Relaxed structures from a DFT study of the gas-phase protolysis ScCl3 + (CH3)2NNH2 → Sc(CH3N(CH3)NH)Cl2 + HCl

They can include metastable forms and fragments. Learned potentials proposed many of the starting structures.

A free molecule (2 C, 2 Cl, 7 H, 2 N and 1 Sc atoms, singlet), relaxed in ωB97X-D3(BJ):
14
pbc="F F F"
Sc 1.732 -0.245 1.041
C -1.362 0.337 0.606
H -2.202 -0.245 0.186
H -1.272 0.121 1.678
H -1.563 1.41 0.466
N -0.104 -0.022 -0.062
C -0.105 0.303 -1.493
H -0.88 -0.281 -2.022
H -0.307 1.375 -1.63
H 0.88 0.061 -1.915
N 0.341 -1.345 0.227
H -0.271 -2.066 -0.132
Cl 1.507 0.329 3.279
Cl 3.607 0.268 -0.228

The reactants' complex (2 C, 3 Cl, 8 H, 2 N and 1 Sc atoms, singlet), relaxed in ωB97X-D3(BJ):
16
pbc="F F F"
Sc -0.058 -1.518 1.212
Cl 0.662 -1.035 3.362
Cl -2.186 -2.33 0.723
Cl 1.606 -2.646 0.053
C -0.541 0.227 -1.587
H -1.486 -0.333 -1.627
H 0.178 -0.266 -2.255
H -0.699 1.272 -1.908
N -0.008 0.165 -0.227
C 1.28 0.845 -0.059
H 1.191 1.924 -0.286
H 1.631 0.72 0.978
H 2.007 0.374 -0.731
N -0.918 0.598 0.796
H -1.874 0.431 0.5
H -0.785 1.572 1.055
